Relaxed point defects in AuP5O13 (Cc)

Each is one defect in a periodic cell, named by the atoms that it adds and removes. Nearby atoms may have rearranged, and its site needn't be the most stable one. Unless it was free, the lattice is the bulk crystal's, which may come from another functional.

One interstitial H atom (Au8HO104P40, charge +1), loosely relaxed in r2SCAN+rVV10:
153
Lattice="-9.6486 0 -0.0003 -4.7589 0 9.0972 -2.4121 22.1733 -0.0001" pbc="T T T"
O -5.951 15.938 0.207
O -10.745 15.962 0.208
O -8.436 1.132 0.499
O -3.644 1.122 0.502
P -6.024 2.9 0.767
P -1.198 2.881 0.809
P -3.614 17.847 0.805
P -8.431 17.868 0.846
O -9.632 3.78 1.146
O -7.211 3.789 1.169
O -4.81 3.758 1.152
O -2.389 3.803 1.173
O -12.092 18.813 1.215
O -9.66 18.782 1.197
O -4.847 18.762 1.17
O -3.612 21.501 1.233
O -7.303 18.934 1.285
O -8.401 21.493 1.281
Au -10.852 11.062 1.367
Au -6.036 11.057 1.368
O -10.955 13.112 1.428
O -6.163 13.103 1.437
H -8.004 20.581 1.387
O -10.819 9.021 1.543
O -5.99 9.018 1.545
O -6.031 1.758 1.896
O -3.615 16.733 1.876
O -8.385 16.778 1.927
O -10.838 1.826 1.978
P -8.437 3.905 2.15
P -3.607 3.903 2.154
P -10.877 18.835 2.189
P -6.001 18.859 2.203
P -10.822 0.302 2.293
O -8.477 5.451 2.345
P -5.987 0.336 2.41
O -3.671 5.45 2.35
O -9.227 14.549 2.445
O -4.404 14.509 2.451
O -10.828 20.381 2.531
O -5.969 20.408 2.542
P -10.667 13.886 2.676
P -5.851 13.872 2.683
O -11.652 15.125 2.704
O -6.818 15.127 2.718
O -11.653 7.102 2.875
O -6.828 7.105 2.879
O -9.225 7.689 2.863
O -4.399 7.69 2.867
P -10.677 8.347 2.872
P -5.85 8.347 2.875
P -8.261 15.645 3.038
P -3.453 15.64 3.011
O -9.595 0.238 3.278
O -7.215 0.199 3.305
O -4.755 0.228 3.303
O -2.37 0.247 3.322
O -8.408 2.988 3.262
O -3.607 2.985 3.265
O -10.87 17.865 3.255
O -6.029 17.882 3.26
P -8.226 6.597 3.39
P -3.402 6.596 3.391
P -10.862 21.446 3.674
P -5.94 21.471 3.697
O -10.796 4.681 3.958
O -5.972 4.697 3.976
O -10.706 13.23 4.022
O -5.907 13.22 4.03
O -13.246 19.814 3.998
O -8.41 19.827 3.98
O -10.889 9.099 4.15
O -6.062 9.097 4.154
Au -10.773 11.167 4.227
Au -5.966 11.162 4.233
O -13.353 16.083 4.36
O -8.509 16.073 4.392
O -8.329 6.236 4.789
O -3.498 6.236 4.792
O -10.837 21.021 5.059
O -5.989 21.028 5.075
P -10.783 4.314 5.359
P -5.959 4.319 5.375
P -13.228 19.309 5.367
P -8.401 19.327 5.352
O -5.977 0.672 5.749
O -9.579 3.389 5.744
O -4.756 3.389 5.749
O -14.415 18.373 5.709
O -12.014 18.404 5.685
O -9.593 18.397 5.691
O -7.189 18.417 5.671
O -10.801 0.668 5.755
O -11.979 3.385 5.765
O -7.154 3.386 5.775
Au -13.228 11.104 5.924
Au -8.416 11.097 5.931
O -13.342 9.063 6.005
O -8.535 9.057 6.005
O -8.359 13.144 6.085
O -13.203 13.153 6.068
O -10.79 5.461 6.403
O -5.963 5.452 6.433
O -13.227 20.356 6.535
O -8.399 20.368 6.52
P -13.198 3.337 6.738
P -8.378 3.339 6.74
P -10.808 18.265 6.679
P -5.997 18.263 6.679
P -13.209 21.895 6.842
P -8.383 21.904 6.842
O -10.846 16.713 6.854
O -6.056 16.711 6.855
O -6.783 7.655 7.037
O -13.203 1.792 7.073
O -8.385 1.795 7.079
O -11.605 7.654 7.052
O -9.199 7.046 7.297
O -14.024 7.056 7.295
P -13.051 8.297 7.26
P -8.231 8.29 7.257
P -13.048 13.83 7.393
P -8.217 13.817 7.412
O -11.59 14.478 7.375
O -6.76 14.472 7.406
O -14.014 15.088 7.398
O -9.19 15.066 7.413
P -10.647 6.509 7.573
P -5.823 6.522 7.583
O -13.212 4.294 7.817
O -8.398 4.298 7.818
O -15.629 19.149 7.816
O -10.802 19.152 7.816
O -11.99 21.946 7.834
O -9.591 21.962 7.84
O -7.162 21.953 7.825
P -15.419 15.581 7.908
P -10.596 15.572 7.905
O -14.409 21.958 7.855
P -13.208 0.716 8.201
P -8.379 0.716 8.201
O -10.795 2.404 8.501
O -5.975 2.377 8.542
O -13.12 17.505 8.547
O -8.354 17.472 8.506
O -13.113 8.968 8.601
O -8.288 8.956 8.6
O -13.261 13.091 8.677
O -8.429 13.077 8.695
Au -13.158 11.022 8.773
Au -8.337 11.008 8.778
O -10.893 6.029 8.911
O -6.071 6.067 8.929

One interstitial H atom (Au8HO104P40, charge -1), loosely relaxed in r2SCAN+rVV10:
153
Lattice="-9.6486 0 -0.0003 -4.7589 0 9.0972 -2.4121 22.1733 -0.0001" pbc="T T T"
O -10.806 15.947 0.18
O -5.983 15.955 0.225
O -8.477 1.137 0.481
O -3.664 1.136 0.479
P -6.06 2.874 0.808
P -1.237 2.891 0.807
Au -3.658 10.915 0.813
P -8.389 17.86 0.815
P -3.582 17.895 0.795
O -9.67 3.794 1.146
O -4.845 3.777 1.127
O -12.012 18.816 1.139
O -7.248 3.803 1.175
O -2.421 3.828 1.162
O -9.588 18.79 1.211
O -7.193 18.809 1.165
O -4.768 18.843 1.187
O -8.446 21.509 1.208
O -3.632 21.523 1.198
Au -10.598 11.05 1.442
O -10.841 13.087 1.429
O -6.381 13.155 1.503
O -10.572 9.005 1.608
Au -6.419 11.084 1.615
O -6.369 9.033 1.711
O -8.351 16.749 1.896
O -3.578 16.821 1.909
O -6.048 1.822 1.973
O -1.231 1.834 1.97
P -3.652 3.949 2.131
P -8.472 3.9 2.153
O -4.472 14.602 2.236
P -10.826 18.86 2.159
P -5.99 18.877 2.159
P -10.856 0.299 2.282
P -6.028 0.288 2.289
O -3.73 5.497 2.296
O -8.512 5.443 2.395
H -3.472 10.254 2.434
O -9.22 14.58 2.493
O -10.839 20.398 2.494
O -6.017 20.412 2.5
O -11.678 15.101 2.585
P -10.652 13.901 2.67
P -5.851 13.895 2.7
O -11.765 7.19 2.796
O -4.537 7.73 2.771
P -10.694 8.345 2.947
O -6.822 15.14 2.924
P -3.476 15.618 2.922
P -6 8.411 3.037
O -6.902 7.079 3.109
P -8.272 15.698 3.076
O -9.32 7.589 3.155
O -10.865 17.894 3.231
O -5.996 17.908 3.229
O -9.63 0.232 3.258
O -7.235 0.224 3.291
O -4.804 0.24 3.271
O -2.409 0.234 3.292
O -8.474 2.973 3.257
O -3.625 3.057 3.264
P -3.519 6.68 3.318
Au -4.177 11.47 3.349
P -8.273 6.499 3.543
P -10.851 21.469 3.636
P -6.023 21.479 3.644
O -6.003 4.631 3.955
O -10.843 4.761 3.998
O -5.613 13.185 3.98
O -10.748 13.289 4.032
O -13.261 19.769 3.982
O -8.443 19.807 3.96
O -11.02 9.127 4.176
O -6.037 9.171 4.279
Au -10.879 11.218 4.279
O -13.372 15.938 4.308
O -8.596 16.186 4.394
O -3.6 6.322 4.722
O -8.368 6.004 4.904
O -10.863 21.015 5.017
O -6.028 21.024 5.024
P -8.422 19.321 5.331
P -10.821 4.335 5.382
P -6 4.275 5.358
P -13.243 19.275 5.35
O -7.2 18.421 5.647
O -10.834 0.64 5.75
O -9.63 3.379 5.736
O -4.796 3.35 5.748
O -14.422 18.323 5.701
O -12.03 18.364 5.684
O -9.606 18.387 5.69
O -6.006 0.679 5.751
O -7.196 3.348 5.761
O -12.022 3.394 5.753
O -13.417 9.07 6.009
O -8.632 9.054 5.971
Au -13.313 11.097 5.98
Au -8.508 11.08 5.974
O -13.202 13.131 6.095
O -8.412 13.11 6.073
O -5.992 5.406 6.414
O -10.826 5.425 6.482
O -13.252 20.325 6.518
O -8.422 20.365 6.502
P -13.235 3.314 6.732
P -8.422 3.316 6.725
P -10.817 18.249 6.673
P -6.017 18.235 6.655
O -6.121 16.681 6.826
P -13.239 21.864 6.834
P -8.413 21.899 6.831
O -6.851 7.623 6.923
O -10.826 16.696 6.864
O -11.673 7.634 6.999
O -13.217 1.772 7.059
O -8.438 1.775 7.06
P -13.113 8.273 7.24
P -8.263 8.336 7.242
O -14.089 7.036 7.263
O -9.262 7.087 7.325
P -8.262 13.719 7.439
P -13.089 13.834 7.411
O -6.811 14.431 7.396
O -11.644 14.494 7.411
O -14.073 15.071 7.374
P -5.905 6.522 7.526
O -9.233 14.996 7.466
P -10.694 6.539 7.596
O -13.256 4.272 7.811
O -8.431 4.278 7.8
O -15.639 19.12 7.793
O -10.816 19.149 7.798
O -14.448 21.929 7.833
O -12.016 21.921 7.816
O -7.193 21.944 7.815
O -9.624 21.953 7.826
P -5.838 15.55 7.885
P -10.613 15.561 7.933
P -13.229 0.697 8.193
P -8.421 0.697 8.191
O -10.841 2.382 8.535
O -6.009 2.398 8.535
O -8.2 9.042 8.527
O -13.175 17.45 8.524
O -8.376 17.474 8.508
O -13.156 8.929 8.584
O -8.43 12.915 8.653
O -13.323 13.087 8.683
Au -13.183 11 8.773
O -10.972 6.109 8.945
O -6.173 6.098 8.879

One interstitial H atom (Au8HO104P40, charge -3), relaxed in r2SCAN+rVV10:
153
Lattice="-9.6486 0 -0.0003 -4.7589 0 9.0972 -2.4121 22.1733 -0.0001" pbc="T T T"
Au -8.355 10.908 0.092
O -10.996 16.256 0.191
O -6.167 16.505 0.282
O -8.443 1.061 0.427
O -3.616 1.099 0.424
P -8.495 17.982 0.638
P -3.681 18.019 0.641
P -1.185 2.831 0.756
P -6.04 2.864 0.79
O -9.703 18.92 1.025
O -4.875 18.966 1.039
O -9.644 3.745 1.12
O -4.818 3.748 1.132
O -2.4 3.724 1.087
O -12.126 18.937 1.075
O -7.317 18.944 1.056
O -7.237 3.758 1.171
O -8.432 21.518 1.188
O -3.607 21.499 1.181
O -11.229 13.16 1.489
Au -10.901 11.13 1.641
O -10.675 9.067 1.668
O -8.554 16.882 1.693
O -3.745 16.896 1.674
O -6.134 12.841 1.846
O -10.835 1.793 1.932
O -6.029 1.812 1.956
P -10.895 18.91 2.026
P -6.089 18.914 2.015
P -3.589 3.833 2.107
P -8.461 3.896 2.14
O -5.944 9.289 2.149
O -9.518 14.747 2.245
P -10.844 0.269 2.269
P -6.024 0.287 2.278
O -8.528 5.432 2.335
O -3.588 5.352 2.338
O -4.634 14.728 2.292
O -7.104 15.088 2.313
O -10.848 20.438 2.441
O -11.888 15.292 2.537
O -6.062 20.436 2.454
P -10.905 14.068 2.642
O -11.616 7.042 2.747
O -4.38 7.549 2.743
O -6.859 7.068 2.822
P -6.016 13.957 2.792
P -8.415 15.727 2.79
P -3.676 15.809 2.843
Au -7.483 10.731 2.882
P -10.666 8.318 2.961
O -9.235 7.635 3.06
O -10.893 17.933 3.085
O -6.092 17.922 3.06
O -3.558 2.89 3.198
P -5.776 8.257 3.207
O -9.634 0.227 3.265
O -7.238 0.229 3.266
O -4.812 0.242 3.272
O -2.412 0.22 3.254
O -8.451 2.979 3.254
P -3.343 6.555 3.331
P -8.183 6.543 3.426
P -10.848 21.458 3.609
P -6.031 21.466 3.611
O -5.896 4.633 3.932
H -3.654 11.998 3.946
O -13.192 19.787 3.905
O -8.415 19.754 3.932
O -10.778 4.655 3.965
O -10.915 13.582 4.044
Au -12.423 10.634 4.131
Au -9.325 12.066 4.057
O -8.563 16.202 4.145
O -11.021 8.975 4.24
O -13.519 16.332 4.173
O -6.054 13.909 4.26
Au -5.273 11.463 4.499
O -3.409 6.221 4.743
O -5.804 8.421 4.658
O -8.231 6.051 4.795
O -10.831 20.998 4.987
O -6.01 21.012 4.99
P -5.881 4.289 5.339
P -13.225 19.246 5.256
P -8.428 19.213 5.283
P -10.744 4.331 5.375
O -14.491 18.42 5.542
Au -7.605 10.742 5.591
O -12.075 18.268 5.616
O -9.654 18.323 5.591
O -7.246 18.272 5.63
O -10.803 0.624 5.717
O -5.976 0.598 5.714
O -4.701 3.299 5.682
O -9.539 3.391 5.743
O -11.923 3.376 5.797
O -7.098 3.374 5.751
O -8.845 8.743 6.114
O -8.836 13.727 6.094
O -5.771 5.391 6.4
O -10.717 5.502 6.379
O -13.187 20.297 6.438
O -13.177 9.406 6.453
O -13.153 13.044 6.484
O -8.413 20.274 6.457
P -10.848 18.17 6.604
P -5.993 18.209 6.587
P -13.178 3.255 6.713
P -8.322 3.302 6.712
O -5.888 16.672 6.793
P -13.195 21.821 6.776
P -8.38 21.802 6.78
O -10.82 16.623 6.851
O -13.167 1.702 7.008
O -8.349 1.743 7.008
O -6.9 7.415 6.998
O -11.602 7.611 7.212
O -14.061 7.185 7.316
P -8.292 8.126 7.321
P -13.006 8.41 7.495
P -8.401 13.952 7.458
O -6.915 14.6 7.494
P -5.776 6.494 7.564
P -10.723 6.425 7.697
O -10.856 19.135 7.675
O -15.654 19.156 7.673
O -13.254 4.181 7.814
O -8.329 4.223 7.819
O -9.237 6.907 7.762
P -13.094 13.712 7.769
O -14.132 14.962 7.843
O -14.401 21.865 7.784
O -11.975 21.903 7.762
O -9.583 21.889 7.789
O -7.152 21.864 7.759
O -11.686 14.559 7.867
P -15.52 15.626 7.998
P -13.192 0.622 8.139
P -8.365 0.659 8.136
O -9.279 15.124 8.15
P -10.718 15.717 8.177
O -13.266 17.643 8.326
O -8.423 17.713 8.323
O -5.933 2.325 8.489
O -10.809 2.366 8.519
Au -8.074 10.933 8.456
O -8.37 12.904 8.532
O -8.045 8.918 8.584
O -11.119 5.748 8.908
O -5.998 5.962 8.89
O -13.01 8.817 8.951
O -13.233 12.987 9.081

One interstitial H atom (Au8HO104P40, charge -2, atomic moments summing to 0.9 μB), loosely relaxed in r2SCAN+rVV10:
153
Lattice="-9.6486 0 -0.0003 -4.7589 0 9.0972 -2.4121 22.1733 -0.0001" pbc="T T T"
O -10.812 16.048 0.156
O -6.096 16.066 0.209
O -8.452 1.091 0.473
O -3.636 1.111 0.478
P -8.443 17.913 0.734
P -3.665 17.965 0.709
P -6.043 2.828 0.813
P -1.181 2.875 0.837
O -9.666 18.822 1.126
O -12.089 18.858 1.12
O -7.273 18.895 1.112
O -4.846 18.932 1.082
O -7.246 3.726 1.173
O -4.83 3.72 1.168
O -9.656 3.806 1.236
O -2.406 3.757 1.175
O -8.436 21.48 1.215
O -3.619 21.514 1.202
O -6.239 13.019 1.428
O -10.672 9.032 1.606
O -6.074 9.137 1.6
O -11.086 13.147 1.618
Au -10.756 11.107 1.668
O -8.402 16.825 1.822
O -3.767 16.885 1.796
O -10.829 1.81 1.987
O -6.045 1.778 1.972
P -10.877 18.862 2.102
P -6.05 18.915 2.078
P -3.623 3.84 2.163
P -8.418 3.885 2.202
O -4.513 14.623 2.234
P -10.846 0.277 2.297
P -6.031 0.251 2.302
O -8.373 5.419 2.424
O -3.684 5.365 2.377
Au -7.841 11.296 2.412
O -9.351 14.69 2.387
O -11.787 15.321 2.49
O -10.857 20.396 2.479
O -6.039 20.437 2.482
O -4.378 7.62 2.605
P -5.904 13.871 2.577
O -11.639 7.017 2.675
P -10.805 14.102 2.731
O -6.912 15.117 2.691
P -5.779 8.389 2.815
O -9.22 7.595 2.938
P -10.663 8.269 2.889
P -3.598 15.728 2.864
O -6.794 7.142 3.016
P -8.312 15.721 2.961
O -6.043 17.933 3.134
O -10.896 17.897 3.173
O -9.634 0.206 3.287
O -7.243 0.197 3.292
O -4.816 0.228 3.293
O -2.413 0.231 3.286
O -3.592 2.918 3.271
O -8.414 2.962 3.31
P -3.388 6.617 3.277
P -8.165 6.58 3.473
P -10.855 21.435 3.64
P -6.025 21.472 3.644
H -3.652 11.905 3.864
O -5.959 4.671 4.002
Au -12.342 10.665 4.044
Au -5.495 11.196 4.029
O -5.78 13.31 3.969
O -13.24 19.783 3.96
O -8.45 19.804 3.95
O -10.785 4.756 4.055
O -10.984 8.908 4.188
O -5.681 9.036 4.181
O -10.925 13.751 4.173
O -13.504 16.107 4.232
Au -9.734 11.944 4.32
O -8.547 16.203 4.301
O -3.492 6.398 4.707
Au -8.001 10.125 4.707
O -8.29 6.2 4.872
O -10.852 20.984 5.022
O -6.016 21.014 5.022
P -13.241 19.259 5.319
P -8.439 19.284 5.311
P -5.941 4.341 5.411
P -10.772 4.386 5.456
O -14.457 18.361 5.641
O -9.634 18.363 5.646
O -7.224 18.383 5.625
O -10.81 0.634 5.739
O -5.998 0.659 5.744
O -12.057 18.314 5.651
O -11.966 3.434 5.831
O -9.572 3.437 5.81
O -7.139 3.416 5.831
O -4.743 3.392 5.774
O -13.227 9.33 6.2
O -13.238 12.937 6.222
O -8.472 13.002 6.268
O -5.902 5.49 6.441
O -8.751 9.071 6.406
O -10.772 5.51 6.515
O -13.22 20.312 6.495
O -8.427 20.336 6.487
P -10.838 18.182 6.641
P -6.025 18.213 6.625
P -13.2 3.32 6.78
P -8.364 3.338 6.791
O -10.828 16.635 6.82
O -6.075 16.666 6.788
P -13.213 21.845 6.813
P -8.399 21.866 6.813
O -13.19 1.766 7.061
O -8.383 1.782 7.071
O -6.853 7.624 7.124
O -11.596 7.697 7.192
O -14.039 7.172 7.285
P -13.036 8.446 7.34
P -13.122 13.719 7.439
O -6.832 14.455 7.449
O -14.072 15.028 7.433
P -8.267 8.271 7.541
P -8.272 13.709 7.526
O -11.66 14.437 7.472
P -5.783 6.569 7.613
P -10.72 6.531 7.749
O -9.223 6.999 7.685
O -9.249 14.986 7.654
O -15.657 19.119 7.747
O -10.843 19.103 7.75
O -14.423 21.909 7.813
O -11.991 21.919 7.799
O -9.598 21.937 7.825
O -7.169 21.919 7.789
O -13.248 4.25 7.88
O -8.371 4.262 7.898
P -5.821 15.549 7.893
P -10.675 15.531 7.966
P -13.207 0.67 8.179
P -8.392 0.684 8.187
O -13.211 17.54 8.433
O -8.41 17.582 8.412
O -10.805 2.354 8.534
O -5.924 2.395 8.56
O -13.131 8.988 8.747
Au -13.242 11.045 8.811
O -13.353 13.091 8.799
O -5.988 6.047 8.944
O -8.134 8.906 8.892
Au -8.172 10.972 8.935
O -8.345 13.006 8.854
O -11.09 5.96 9.022

One interstitial H atom (Au8HO104P40, atomic moments summing to 0.9 μB), loosely relaxed in r2SCAN+rVV10:
153
Lattice="-9.6486 0 -0.0003 -4.7589 0 9.0972 -2.4121 22.1733 -0.0001" pbc="T T T"
O -10.823 15.904 0.203
O -5.972 16.006 0.276
O -8.478 1.155 0.497
O -3.658 1.153 0.495
P -6.05 2.867 0.811
P -1.231 2.876 0.822
P -8.398 17.852 0.848
P -3.578 17.912 0.821
O -9.658 3.772 1.149
O -4.832 3.768 1.137
O -7.234 3.799 1.181
O -2.408 3.821 1.191
O -12.015 18.832 1.171
O -9.595 18.782 1.229
O -7.199 18.793 1.185
O -4.775 18.839 1.207
O -8.445 21.5 1.222
O -3.623 21.509 1.214
Au -10.82 11.061 1.347
O -6.23 13.143 1.345
Au -6.131 11.091 1.413
O -10.94 13.099 1.401
O -10.827 9.029 1.512
O -6.084 9.073 1.545
O -3.565 16.831 1.939
O -10.876 1.821 1.982
O -6.042 1.815 1.973
O -8.371 16.753 1.953
P -3.646 3.921 2.149
P -8.46 3.899 2.152
P -10.825 18.866 2.189
P -5.996 18.869 2.183
P -10.851 0.285 2.298
P -6.024 0.283 2.3
O -8.516 5.449 2.35
O -3.724 5.474 2.332
O -4.439 14.604 2.259
O -9.237 14.539 2.434
O -10.822 20.399 2.523
O -6.026 20.399 2.525
P -10.676 13.891 2.647
P -5.823 13.88 2.6
O -11.665 15.117 2.649
O -11.704 7.122 2.829
O -6.872 7.12 2.822
O -9.264 7.681 2.826
O -4.456 7.727 2.802
P -10.701 8.337 2.84
O -6.838 15.063 2.822
P -5.923 8.41 2.907
H -3.367 10.256 3.04
P -3.467 15.646 2.957
P -8.281 15.64 3.056
O -5.997 17.888 3.243
O -9.624 0.231 3.275
O -7.229 0.23 3.306
O -4.801 0.236 3.282
O -2.405 0.222 3.304
O -8.452 3.003 3.281
O -3.636 3.033 3.285
P -3.473 6.641 3.348
O -10.865 17.891 3.253
P -8.242 6.606 3.368
Au -4.3 11.421 3.409
P -10.842 21.478 3.659
P -6.023 21.476 3.661
O -5.668 13.086 3.853
O -10.831 4.723 3.983
O -6.011 4.731 3.991
O -10.736 13.236 3.995
O -13.254 19.797 3.978
O -8.438 19.797 3.983
O -10.907 9.097 4.118
O -6.122 9.158 4.144
Au -10.803 11.174 4.19
O -13.392 15.944 4.341
O -8.564 16.041 4.412
O -8.35 6.287 4.779
O -3.557 6.313 4.759
O -10.854 21.026 5.041
O -6.028 21.024 5.043
P -10.82 4.315 5.372
P -5.999 4.325 5.38
P -13.242 19.324 5.353
P -8.419 19.328 5.359
O -14.422 18.37 5.702
O -12.032 18.407 5.693
O -9.603 18.384 5.72
O -7.204 18.415 5.686
O -10.83 0.686 5.76
O -6.004 0.691 5.765
O -12.019 3.394 5.769
O -9.619 3.391 5.751
O -7.194 3.396 5.772
O -4.795 3.403 5.756
O -13.376 9.086 6.045
Au -13.234 11.107 6.005
Au -8.568 11.104 5.991
O -8.657 9.072 6.058
O -13.134 13.135 6.126
O -8.495 13.143 6.13
O -10.823 5.451 6.438
O -6.007 5.454 6.454
O -13.252 20.37 6.516
O -8.42 20.374 6.521
P -13.236 3.338 6.746
P -8.414 3.332 6.745
P -10.83 18.292 6.688
P -5.999 18.272 6.674
P -13.237 21.909 6.843
P -8.411 21.913 6.847
O -10.875 16.732 6.901
O -6.059 16.71 6.854
O -6.845 7.668 7.014
O -13.241 1.802 7.079
O -8.413 1.796 7.076
O -11.649 7.643 7.053
O -9.242 7.04 7.348
O -14.08 7.072 7.313
P -13.083 8.282 7.279
P -8.288 8.293 7.284
O -6.82 14.475 7.348
P -13.06 13.838 7.447
P -8.274 13.827 7.444
O -14.071 15.04 7.403
O -11.631 14.516 7.488
O -9.232 15.081 7.499
P -10.693 6.495 7.601
P -5.891 6.535 7.583
O -13.248 4.312 7.812
O -8.432 4.304 7.812
O -15.622 19.147 7.817
O -10.826 19.184 7.818
O -14.445 21.966 7.841
O -12.015 21.953 7.824
O -9.621 21.964 7.843
O -7.189 21.957 7.829
P -5.825 15.571 7.896
P -10.627 15.629 7.977
P -13.234 0.719 8.209
P -8.412 0.714 8.207
O -10.833 2.392 8.533
O -6.014 2.399 8.544
O -8.361 17.479 8.536
O -13.124 8.966 8.622
O -8.303 8.955 8.633
O -13.187 17.407 8.567
O -13.3 13.061 8.71
O -8.416 13.081 8.735
Au -13.15 11.007 8.796
Au -8.336 11.01 8.824
O -10.966 6.05 8.944
O -6.15 6.117 8.938
